Relaxed structures from a DFT study of one Pb atom on free-standing monolayer 1H-WS2 with two S vacancies, one in each face and as close as they can be

They can include metastable forms and reference structures, such as a clean host or a free molecule. Learned potentials proposed many of the starting structures, and made any amorphous part.

A slab (PbS52W27), relaxed in r2SCAN+rVV10:
80
Lattice="14.2655 8.2362 0 -14.2655 8.2362 0 0 0 17" pbc="T T F"
S 4.759 2.748 6.427
S -6.337 5.482 6.449
S 3.163 5.488 6.437
S 6.335 5.501 6.433
S 9.506 5.489 6.436
S -7.931 8.232 6.436
S -4.744 8.215 6.444
S 1.579 8.244 6.449
S 7.932 8.245 6.441
S 4.742 8.257 6.444
S -6.335 10.973 6.432
S -3.16 10.985 6.44
S -1.512 2.607 6.483
S -4.731 2.734 6.455
S 1.567 2.693 6.457
S -3.147 5.435 6.459
S -9.542 5.513 6.457
S 0.003 5.453 6.457
S -11.151 8.247 6.456
S -1.579 8.222 6.451
S 11.165 8.227 6.456
S 0.001 11.009 6.455
S 3.133 11.03 6.458
S 6.33 10.995 6.451
S -1.559 13.793 6.456
S 1.501 13.861 6.483
W 1.532 0.885 8.022
W -3.134 3.598 8.021
W 0.035 3.611 8.026
W 3.177 3.651 7.992
W 6.344 3.663 7.991
W -7.932 6.409 8.007
W -4.741 6.381 8.01
W -1.574 6.381 8.015
W 1.584 6.4 8.007
W 4.747 6.413 7.998
W 7.922 6.409 7.999
W 11.085 6.401 8.018
W -11.121 6.461 8.026
W 12.78 8.943 8.037
W -6.338 9.142 7.997
W -3.166 9.147 8.004
W 9.525 9.14 8.009
W -9.516 9.163 7.992
W -0.003 9.16 8.012
W 3.155 9.177 8.01
W 6.338 9.158 8.005
W -4.755 11.893 7.999
W -1.587 11.916 8.008
W 4.738 11.919 8.015
W 7.931 11.89 8.013
W 1.549 11.96 8.021
W -0.131 14.833 8.038
S -1.516 2.608 9.576
S 1.607 2.7 9.585
S 4.764 2.751 9.553
S -3.151 5.448 9.573
S -9.525 5.512 9.574
S -6.339 5.487 9.57
S 0.01 5.468 9.574
S 3.172 5.483 9.562
S 6.334 5.494 9.557
S 9.489 5.479 9.571
S -7.932 8.243 9.561
S -4.751 8.223 9.563
S -1.584 8.228 9.569
S 1.581 8.24 9.569
S 4.745 8.248 9.563
S 7.926 8.237 9.566
S 11.123 8.208 9.592
S -11.124 8.278 9.585
S -6.341 10.975 9.556
S -3.17 10.983 9.565
S -0.009 11.001 9.571
S 3.141 11.02 9.573
S 6.333 10.987 9.57
S 9.522 10.965 9.572
S -1.596 13.765 9.592
S 1.5 13.856 9.575
Pb 0.054 0.031 10.573

A slab (PbS52W27), relaxed in r2SCAN+rVV10:
80
Lattice="14.2655 8.2362 0 -14.2655 8.2362 0 0 0 17" pbc="T T F"
S -6.337 5.485 6.432
S -3.165 5.472 6.436
S 6.335 5.467 6.449
S -7.934 8.229 6.44
S -4.743 8.241 6.444
S -1.58 8.229 6.449
S 4.742 8.2 6.443
S 7.93 8.217 6.436
S 3.157 10.97 6.439
S 6.333 10.958 6.432
S 9.506 10.968 6.426
S 4.757 13.71 6.435
S 1.511 2.593 6.482
S -1.567 2.676 6.457
S -0.005 5.438 6.457
S 3.145 5.421 6.459
S -11.166 8.212 6.455
S 1.577 8.207 6.451
S 11.15 8.231 6.457
S -9.535 10.955 6.455
S -6.332 10.98 6.451
S -3.136 11.015 6.458
S -0.004 10.994 6.455
S -4.726 13.733 6.456
S -1.504 13.845 6.482
S 1.556 13.779 6.456
W -3.178 3.634 7.992
W -0.036 3.597 8.026
W 3.133 3.584 8.021
W -7.924 6.393 7.998
W -4.749 6.397 7.997
W -1.585 6.384 8.006
W 1.573 6.366 8.015
W 4.739 6.367 8.01
W 7.93 6.394 8.006
W 11.118 6.445 8.026
W -12.78 8.93 8.036
W -9.527 9.125 8.008
W -6.34 9.142 8.005
W 0.001 9.145 8.012
W 3.164 9.132 8.004
W 6.336 9.127 7.997
W 9.515 9.147 7.992
W 12.733 9.104 8.022
W -3.157 9.161 8.01
W -7.932 11.875 8.013
W -4.741 11.903 8.015
W -1.551 11.944 8.021
W 1.585 11.902 8.008
W 4.753 11.879 7.998
W 7.92 11.884 7.99
W 3.178 14.622 8.017
W 0.128 14.82 8.037
S 1.515 2.594 9.575
S -1.607 2.684 9.584
S 3.15 5.433 9.573
S -6.336 5.478 9.556
S -3.174 5.467 9.561
S -0.012 5.453 9.575
S 6.337 5.472 9.57
S 9.522 5.496 9.575
S -11.124 8.194 9.592
S -7.928 8.221 9.565
S -4.747 8.232 9.563
S -1.583 8.225 9.569
S 1.583 8.213 9.57
S 4.749 8.208 9.562
S 7.93 8.228 9.561
S 11.123 8.262 9.584
S -9.524 10.95 9.571
S -6.335 10.971 9.57
S -3.143 11.004 9.573
S 0.007 10.987 9.571
S 3.168 10.969 9.565
S 6.339 10.961 9.555
S 9.5 10.972 9.553
S 4.774 13.7 9.569
S -1.503 13.84 9.575
S 1.593 13.752 9.592
Pb 14.217 8.247 10.574
